Relaxed structures: P3121 B2O3(10-11) on Fd-3m C(111)

1 cell of B2O3(10-11) on 7 of C(111), with [1-210] along [1-21]; the film is strained by +0.8% and −2.2% in the plane and +0.6% along its normal. The learned potential PET-MAD placed the film on the substrate, for up to three pairs of terminations. DFT then relaxed up to 6 Å on each side of the interface, with the rest of the substrate held and the rest of the film rigid, and the same atoms of each slab alone.

The slab of Fd-3m C(111) alone (98 C and 7 H atoms), relaxed in r2SCAN+rVV10:
105
Lattice="0 4.3586 0 -8.8076 -2.1793 0 0 0 28" pbc="T T F"
H -7.548 -1.453 7.023
H -8.806 0.726 7.023
H -6.29 0.726 7.023
H -3.773 0.726 7.023
H -1.257 0.726 7.023
H -5.031 2.905 7.023
H -2.515 2.905 7.023
C -7.549 -1.453 8.123
C -6.291 0.726 8.123
C -3.774 0.726 8.123
C -1.258 0.726 8.123
C -5.032 2.905 8.123
C -2.516 2.905 8.123
C 0 2.905 8.123
C -6.29 -0.727 8.607
C -3.774 -0.727 8.607
C -7.549 1.452 8.607
C -5.032 1.452 8.607
C -2.516 1.452 8.607
C 0.001 1.452 8.607
C -1.258 3.631 8.607
C -6.291 -0.727 10.149
C -3.775 -0.727 10.149
C -7.549 1.452 10.149
C -5.033 1.453 10.149
C -2.516 1.453 10.149
C 0 1.452 10.149
C -1.258 3.632 10.149
C -7.549 0 10.662
C -5.033 0 10.662
C -2.516 0 10.662
C -6.291 2.179 10.662
C -3.774 2.179 10.662
C -1.258 2.179 10.662
C 0 4.358 10.662
C -7.549 0 12.199
C -5.033 0 12.199
C -2.517 0 12.199
C 0 0 12.199
C -6.291 2.179 12.199
C -3.775 2.179 12.199
C -1.258 2.179 12.199
C -7.549 -1.453 12.713
C -6.291 0.726 12.713
C -3.775 0.726 12.713
C -1.258 0.726 12.713
C -5.033 2.906 12.713
C -2.517 2.906 12.713
C 0 2.906 12.713
C -7.549 -1.453 14.254
C -6.291 0.726 14.254
C -3.775 0.726 14.254
C -1.258 0.726 14.254
C -5.033 2.906 14.254
C -2.517 2.906 14.254
C 0 2.906 14.254
C -6.291 -0.726 14.768
C -3.775 -0.726 14.768
C -7.549 1.453 14.768
C -5.033 1.453 14.768
C -2.517 1.453 14.768
C 0 1.453 14.768
C -1.258 3.632 14.768
C -6.291 -0.726 16.309
C -3.775 -0.726 16.309
C -7.549 1.453 16.309
C -5.033 1.453 16.309
C -2.517 1.453 16.309
C 0 1.453 16.309
C -1.258 3.632 16.309
C -7.549 0 16.822
C -5.033 0 16.822
C -2.517 0 16.822
C 0 0 16.822
C -6.291 2.179 16.822
C -3.775 2.179 16.822
C -1.258 2.179 16.822
C -7.552 0.001 18.379
C -5.031 0.005 18.38
C -2.516 0 18.378
C -0.002 0.003 18.378
C -6.29 2.181 18.38
C -3.776 2.182 18.379
C -1.256 2.182 18.378
C -7.551 -1.453 18.862
C -6.293 0.727 18.862
C -3.771 0.729 18.863
C -1.26 0.729 18.862
C -5.033 2.909 18.863
C -2.515 2.905 18.862
C 0 2.909 18.862
C -6.289 0.721 20.548
C -7.548 -1.459 20.55
C -3.775 0.724 20.554
C -1.262 0.722 20.551
C -5.032 2.901 20.551
C -2.519 2.904 20.551
C 0 2.9 20.555
C -6.29 -0.732 20.817
C -3.776 -0.729 20.819
C -7.547 1.445 20.817
C -5.034 1.449 20.818
C 0 1.445 20.817
C -2.517 1.451 20.82
C -1.259 3.627 20.819

The strained slab of P3121 B2O3(10-11) alone (30 B and 45 O atoms), relaxed in r2SCAN+rVV10:
75
Lattice="0 4.3586 0 -8.8076 -2.1793 0 0 0 30.24" pbc="T T F"
O -5.568 1.723 6.578
B -6.085 -1.445 7.041
O -7.438 -1.402 7.234
O -5.204 -0.463 7.388
B -5.08 0.891 7.532
O -0.668 -0.038 8.014
B -8.13 2.012 7.956
O -2.565 2.905 8.25
O -7.439 1.005 8.592
O -4.396 1.407 8.613
B -1.756 3.918 8.707
B -3.712 2.558 8.92
B -7.78 0.173 9.625
O -2.149 0.295 9.815
O -6.992 -0.907 9.919
O -4.075 3.263 10.062
O -0.195 2.511 10.231
B -3.317 -0.017 10.465
B -6.591 -1.448 11.107
O -6.459 1.54 11.211
B -0.805 1.814 11.239
O -3.72 0.723 11.549
O -1.968 2.37 11.696
O -0.215 0.739 11.844
B -3.135 1.829 12.137
O -6.249 -0.65 12.168
B -6.102 0.713 12.257
B -0.557 0.038 12.976
O -3.752 2.51 13.156
O -8.54 1.193 13.328
O -5.717 1.198 13.481
O -1.713 0.326 13.648
B -4.909 2.238 13.825
B -8.135 0.717 14.549
O -7.977 -0.644 14.643
B -2.337 -0.355 14.667
O -5.245 2.93 14.957
O -3.494 0.207 15.121
O -1.758 2.909 15.264
B -4.657 -0.35 15.563
O -7.772 1.529 15.594
B -7.624 -1.466 15.683
B -2.08 2.217 16.401
O -5.275 0.331 16.582
O -1.254 1.193 16.754
O -7.24 -0.981 16.907
O -3.236 2.505 17.074
B -6.432 0.059 17.251
B -0.85 0.717 17.975
B -3.859 1.825 18.093
O -0.692 3.714 18.069
O -6.767 0.751 18.382
O -5.017 2.379 18.532
O -3.281 0.717 18.685
O -0.512 1.546 19.024
B -6.183 1.827 18.988
B -0.372 2.916 19.134
B -3.68 -0.019 19.773
O -6.792 2.514 20.002
O -2.919 3.266 20.182
O -8.797 1.271 20.332
O -4.842 0.299 20.428
B -8.006 2.353 20.622
B -3.281 2.563 21.322
B -5.231 -0.431 21.538
O -2.603 1.406 21.625
O -8.334 -1.181 21.663
O -4.427 2.912 21.997
O -6.313 -0.019 22.23
B -7.657 -0.163 22.292
B -1.914 0.899 22.706
O -1.785 3.903 22.851
O -8.354 0.781 23.014
B -0.9 2.921 23.201
O -1.427 1.734 23.657
